Relaxed surfaces of BaCuN (C2/c)

Miller indices refer to the conventional cell with roughly a = 14.3 Å, b = 5.5 Å, c = 9.4 Å, beta = 102.8°. A slab's termination, or an adsorbate's site, needn't be the most stable one. Unless it was free, the lattice is the bulk crystal's, which may come from another functional.

A (001) slab (12 Ba, 12 Cu and 12 N atoms), relaxed in RPBE with the first 14 atoms held:
36
Lattice="7.9296 0 0 -3.8657 10.6012 0 0 0 25.1739" pbc="T T F"
Cu 7.255 1.663 10.789
Cu 1.358 6.963 10.789
N 6.461 3.337 11.227
N 0.563 8.637 11.227
Ba 2.523 0.485 11.443
Ba 4.555 5.786 11.443
Ba 0.946 3.993 12.587
Ba 2.978 9.293 12.587
Ba 5.357 2.438 13.731
Ba -0.54 7.739 13.731
N 2.303 1.891 13.947
N 4.335 7.192 13.947
Cu 0.593 1.177 14.385
Cu 2.625 6.478 14.385
Ba 1.473 1.081 8.007
Ba -0.603 4.997 9.099
Ba 1.59 10.023 9.122
N 3.417 1.917 9.379
N -2.395 7.236 9.538
Cu 2.605 3.631 9.726
Cu -3.192 8.906 9.678
N 0.02 0.114 9.902
Cu 4.943 2.62 10.268
Cu -0.928 8.006 10.303
N 1.759 5.18 10.366
N 6.988 0.145 14.771
Cu 2.961 0.349 14.889
Cu 5.006 5.722 14.894
N 1.105 5.753 15.292
Cu 1.471 10.134 15.447
Cu -0.605 4.865 15.498
N 5.606 4.169 15.638
N -0.269 9.404 15.796
Ba 4.619 9.021 16.041
Ba 2.698 3.626 16.088
Ba 0.578 7.438 17.175

A (001) slab (12 Ba, 12 Cu and 12 N atoms), relaxed in RPBE with the first 21 atoms held:
36
Lattice="7.9296 0 0 -3.8657 10.6012 0 0 0 25.1739" pbc="T T F"
Ba 1.473 1.081 6.757
Ba -0.603 4.997 7.849
Ba 1.59 10.023 7.872
N 3.417 1.917 8.129
N -2.395 7.236 8.288
Cu -3.192 8.906 8.428
Cu 2.605 3.631 8.476
N 0.02 0.114 8.652
Cu 4.943 2.62 9.018
N 1.759 5.18 9.116
Cu -0.928 8.006 9.053
Cu 7.255 1.663 9.539
Cu 1.358 6.963 9.539
N 6.461 3.337 9.977
N 0.563 8.637 9.977
Ba 2.523 0.485 10.193
Ba 4.555 5.786 10.193
Ba 0.946 3.993 11.337
Ba 2.978 9.293 11.337
Ba 5.357 2.438 12.481
Ba -0.54 7.739 12.481
N 2.297 1.982 12.826
N 4.184 7.442 12.796
Cu 0.569 1.229 13.205
Cu 2.523 6.649 13.374
N 6.943 0.225 13.529
Cu 4.911 5.895 13.617
Cu 2.941 0.402 13.686
N 1.014 5.819 14.168
Cu 1.443 10.16 14.193
N 5.483 4.29 14.285
Cu -0.709 4.951 14.251
N -0.293 9.431 14.537
Ba 4.559 9.12 14.846
Ba 2.712 3.71 14.88
Ba 0.454 7.512 16.004

A (001) slab with N added as an adsorbate (12 Ba, 12 Cu and 13 N atoms), relaxed in RPBE with the first 21 atoms held:
37
Lattice="7.9296 0 0 -3.8657 10.6012 0 0 0 25.1739" pbc="T T F"
Ba 0.578 7.438 6.749
Ba 2.698 3.626 7.836
Ba 4.619 9.021 7.883
N -0.269 9.404 8.128
N 5.606 4.169 8.286
Cu -0.605 4.865 8.425
Cu 1.471 10.134 8.477
N 1.105 5.753 8.632
Cu 2.961 0.349 9.035
Cu 5.006 5.722 9.03
N 6.988 0.145 9.153
Cu 0.593 1.177 9.539
Cu 2.625 6.478 9.539
N 2.303 1.891 9.977
N 4.335 7.192 9.977
Ba 5.357 2.438 10.193
Ba -0.54 7.739 10.193
Ba 0.946 3.993 11.337
Ba 2.978 9.293 11.337
Ba 2.523 0.485 12.481
Ba 4.555 5.786 12.481
N 0.615 8.917 12.689
N 6.567 3.395 12.867
Cu 1.202 7.175 13.066
N 1.951 5.525 13.435
Cu -0.516 1.759 13.455
Cu -0.923 8.161 13.594
Cu 5.093 2.554 13.75
N 0.136 0.164 14.241
N -2.361 7.268 14.326
Cu -3.189 8.919 14.258
N 1.872 4.772 14.474
Cu 2.856 3.212 14.627
N 3.72 1.581 14.71
Ba -0.723 5.116 14.947
Ba 1.628 10.107 14.936
Ba 1.661 0.705 16.137

A (001) slab with N added as an adsorbate (12 Ba, 12 Cu and 13 N atoms), relaxed in RPBE with the first 21 atoms held:
37
Lattice="7.9296 0 0 -3.8657 10.6012 0 0 0 25.1739" pbc="T T F"
Ba 0.578 7.438 6.749
Ba 2.698 3.626 7.836
Ba 4.619 9.021 7.883
N -0.269 9.404 8.128
N 5.606 4.169 8.286
Cu -0.605 4.865 8.425
Cu 1.471 10.134 8.477
N 1.105 5.753 8.632
Cu 2.961 0.349 9.035
Cu 5.006 5.722 9.03
N 6.988 0.145 9.153
Cu 0.593 1.177 9.539
Cu 2.625 6.478 9.539
N 2.303 1.891 9.977
N 4.335 7.192 9.977
Ba 5.357 2.438 10.193
Ba -0.54 7.739 10.193
Ba 0.946 3.993 11.337
Ba 2.978 9.293 11.337
Ba 2.523 0.485 12.481
Ba 4.555 5.786 12.481
N 0.775 8.713 12.684
N 6.531 3.364 12.832
Cu 1.429 6.93 13.081
Cu 7.297 1.686 13.369
Cu -0.789 8.039 13.51
N 1.813 5.18 13.578
Cu 5.024 2.773 13.713
N 0.112 0.09 14.064
Cu -3.062 8.897 14.22
Cu 2.494 3.653 14.348
N -2.238 7.232 14.291
N 3.557 2.138 14.73
Ba -0.558 5.091 14.902
Ba 1.693 9.713 14.946
N 3.586 0.984 15.317
Ba 1.214 1.104 16.111

A (001) slab with N added as an adsorbate (12 Ba, 12 Cu and 13 N atoms), relaxed in RPBE with the first 21 atoms held:
37
Lattice="7.9296 0 0 -3.8657 10.6012 0 0 0 25.1739" pbc="T T F"
Ba 0.578 7.438 6.749
Ba 2.698 3.626 7.836
Ba 4.619 9.021 7.883
N -0.269 9.404 8.128
N 5.606 4.169 8.286
Cu -0.605 4.865 8.425
Cu 1.471 10.134 8.477
N 1.105 5.753 8.632
Cu 2.961 0.349 9.035
Cu 5.006 5.722 9.03
N 6.988 0.145 9.153
Cu 0.593 1.177 9.539
Cu 2.625 6.478 9.539
N 2.303 1.891 9.977
N 4.335 7.192 9.977
Ba 5.357 2.438 10.193
Ba -0.54 7.739 10.193
Ba 0.946 3.993 11.337
Ba 2.978 9.293 11.337
Ba 2.523 0.485 12.481
Ba 4.555 5.786 12.481
N 0.595 8.935 12.648
N 6.59 3.325 12.915
Cu 1.331 7.234 12.978
Cu -0.48 1.681 13.485
Cu -0.876 8.1 13.565
Cu 5.127 2.458 13.8
N 1.593 5.648 13.842
N 2.365 4.656 13.851
N 0.16 0.056 14.25
Cu -3.127 8.821 14.283
N -2.251 7.164 14.358
Cu 2.818 3.079 14.604
N 3.754 1.481 14.754
Ba 1.64 10.03 14.942
Ba -0.745 4.979 15.02
Ba 1.673 0.676 16.157

A (001) slab (12 Ba, 12 Cu and 12 N atoms), relaxed in RPBE with the first 21 atoms held:
36
Lattice="7.9296 0 0 -3.8657 10.6012 0 0 0 25.1739" pbc="T T F"
Ba 0.578 7.438 6.749
Ba 2.698 3.626 7.836
Ba 4.619 9.021 7.883
N -0.269 9.404 8.128
N 5.606 4.169 8.286
Cu -0.605 4.865 8.425
Cu 1.471 10.134 8.477
N 1.105 5.753 8.632
Cu 2.961 0.349 9.035
Cu 5.006 5.722 9.03
N 6.988 0.145 9.153
Cu 0.593 1.177 9.539
Cu 2.625 6.478 9.539
N 2.303 1.891 9.977
N 4.335 7.192 9.977
Ba 5.357 2.438 10.193
Ba -0.54 7.739 10.193
Ba 0.946 3.993 11.337
Ba 2.978 9.293 11.337
Ba 2.523 0.485 12.481
Ba 4.555 5.786 12.481
N 0.815 8.761 12.749
N 6.5 3.352 12.867
Cu 1.463 6.972 13.159
Cu -0.596 1.732 13.415
N 1.801 5.179 13.531
Cu -0.754 8.087 13.571
Cu 4.963 2.62 13.727
N 0.125 0.125 14.159
Cu 2.615 3.624 14.197
N -2.231 7.262 14.27
Cu -3.064 8.919 14.253
N 3.415 1.914 14.55
Ba -0.555 5.052 14.849
Ba 1.679 10.043 14.871
Ba 1.579 1.079 16.011
